Relaxed point defects in Ni2Pd4Si5Ga (Pmc21)

Each is one defect in a periodic cell, named by the atoms that it adds and removes. Nearby atoms may have rearranged, and its site needn't be the most stable one. Unless it was free, the lattice is the bulk crystal's, which may come from another functional.

One Ni vacancy (Ga8Ni15Pd32Si40), relaxed in r2SCAN:
95
Lattice="6.7248 -6.0516 0 0 -12.1032 0 0 -24.2065 -16.4973" pbc="T T T"
Ni 3.405 -36.72 -16.463
Ni 6.694 -36.629 -16.465
Ni 6.682 -30.669 -16.463
Ni 3.393 -30.578 -16.465
Si 0.113 -34.352 -15.669
Si 3.249 -34.352 -15.669
Si 6.681 -34.311 -15.663
Si 3.407 -28.26 -15.663
Si 1.681 -31.377 -15.04
Si 5.065 -37.39 -14.884
Si 5.022 -31.339 -14.884
Si 1.681 -25.311 -14.923
Pd 5.01 -33.664 -13.908
Pd 1.681 -33.627 -13.939
Pd 1.681 -27.6 -13.923
Pd 5.077 -27.613 -13.908
Pd 0.023 -29.877 -13.84
Pd 3.339 -29.877 -13.84
Pd 0.029 -23.85 -13.831
Pd 3.333 -23.85 -13.831
Ga 3.355 -32.179 -12.766
Ga 6.713 -32.22 -12.765
Ga 3.374 -26.168 -12.765
Ga 0.007 -20.076 -12.766
Si 1.681 -29.127 -12.033
Si 5.045 -29.137 -12.031
Si 1.681 -23.08 -12.015
Si 5.042 -23.085 -12.031
Pd 3.362 -30.509 -10.912
Pd 6.721 -30.519 -10.919
Pd 1.681 -26.89 -10.916
Pd 5.05 -26.89 -10.913
Pd 3.366 -24.467 -10.919
Pd 1.681 -20.84 -10.925
Pd 5.038 -20.839 -10.913
Pd 0 -18.405 -10.912
Si 3.363 -28.276 -9.843
Si 0.001 -22.233 -9.841
Si 3.361 -22.233 -9.841
Si 0 -16.172 -9.843
Si 1.681 -25.235 -9.127
Si 5.049 -25.238 -9.122
Si 1.681 -19.187 -9.128
Si 5.038 -19.186 -9.122
Ni 5.046 -27.579 -8.291
Ni 1.681 -21.534 -8.293
Ni 5.042 -21.528 -8.291
Ni 1.681 -15.477 -8.29
Ni 6.721 -29.892 -8.212
Ni 3.366 -23.841 -8.212
Ni 0.003 -17.785 -8.214
Ni 3.359 -17.785 -8.214
Si 0.005 -20.117 -7.407
Si 3.357 -20.117 -7.407
Si 6.724 -20.118 -7.41
Si 3.363 -14.066 -7.41
Si 1.681 -23.127 -6.649
Si 5.043 -23.119 -6.646
Si 1.681 -17.069 -6.646
Si 5.044 -17.068 -6.646
Pd 1.681 -20.8 -5.65
Pd 5.038 -20.803 -5.656
Pd 1.681 -14.753 -5.661
Pd 5.049 -14.752 -5.656
Pd 6.722 -24.568 -5.574
Pd 3.365 -18.516 -5.574
Pd 6.72 -18.526 -5.569
Pd 3.367 -12.474 -5.569
Ga 6.72 -22.252 -4.498
Ga 3.367 -16.2 -4.498
Ga 0.013 -10.163 -4.51
Ga 3.35 -10.163 -4.51
Si 5.034 -19.281 -3.759
Si 1.681 -13.249 -3.767
Si 5.053 -13.229 -3.759
Si 1.681 -7.174 -3.762
Pd 3.358 -17.889 -2.655
Pd 1.681 -15.475 -2.653
Pd 5.073 -15.469 -2.667
Pd 0.015 -11.859 -2.66
Pd 3.347 -11.859 -2.66
Pd 5.014 -9.417 -2.667
Pd 0.005 -5.786 -2.655
Pd 1.681 -9.392 -2.618
Si 6.694 -20.166 -1.571
Si 3.393 -14.115 -1.571
Si 0.041 -8.025 -1.554
Si 3.321 -8.025 -1.554
Si 5.076 -17.107 -0.878
Si 1.681 -11.113 -0.871
Si 5.011 -11.055 -0.878
Si 1.681 -5.027 -0.859
Ni 5.166 -14.793 -0.034
Ni 4.922 -8.741 -0.034
Ni 1.681 -2.702 -0.046
